Relaxed point defects in NbC (Fm-3m)

Each is one defect in a periodic cell, named by the atoms that it adds and removes. Nearby atoms may have rearranged, and its site needn't be the most stable one. Unless it was free, the lattice is the bulk crystal's, which may come from another functional.

Cm in place of one Nb atom (C27CmNb26, net moment 5.7 μB), relaxed in r2SCAN:
54
Lattice="6.7226 0 -6.7226 -6.7226 -6.7226 0 0 6.7226 -6.7226" pbc="T T T"
Nb -2.263 0.003 -11.175
C 2.247 2.245 -11.201
Nb 4.481 2.249 -11.197
Nb 0.005 2.271 -11.175
Nb 2.251 4.479 -11.197
C 4.485 4.483 -11.201
C 0.005 0.003 -11.119
C 0.005 -2.23 -8.954
Nb -4.45 0.003 -8.989
C -2.228 0.003 -8.954
Nb 0.005 0.003 -8.952
C 2.238 0.003 -8.954
C 0.005 2.236 -8.954
Nb 2.251 2.249 -8.967
C 4.485 2.245 -8.963
Nb 0.005 4.457 -8.989
C 2.247 4.483 -8.963
Nb 4.481 4.479 -8.967
Nb -2.263 -4.452 -6.721
C 0.005 -4.395 -6.721
Nb -4.45 -2.265 -6.721
C -2.228 -2.23 -6.721
Nb 0.005 -2.229 -6.721
C 2.238 -2.23 -6.721
Cm -6.718 0.003 -6.721
C -4.393 0.003 -6.721
Nb -2.227 0.003 -6.721
C 0.005 0.003 -6.721
Nb 2.236 0.003 -6.721
C 4.402 0.003 -6.721
C -2.228 2.236 -6.721
Nb 0.005 2.234 -6.721
C 2.238 2.236 -6.721
Nb -4.45 2.271 -6.721
C 0.005 4.4 -6.721
Nb -2.263 4.457 -6.721
Nb -4.472 -4.474 -4.475
C -2.238 -4.478 -4.479
Nb -6.718 -2.265 -4.453
C -4.476 -2.24 -4.479
Nb -2.242 -2.244 -4.475
C 0.005 -2.23 -4.488
Nb -4.45 0.003 -4.453
C -2.228 0.003 -4.488
Nb 0.005 0.003 -4.489
C 2.238 0.003 -4.488
C 0.005 2.236 -4.488
Nb -6.718 -4.452 -2.266
Nb -2.263 0.003 -2.266
C 0.005 0.003 -2.323
C -4.476 -4.478 -2.241
Nb -2.242 -4.474 -2.245
Nb -4.472 -2.244 -2.245
C -2.238 -2.24 -2.241
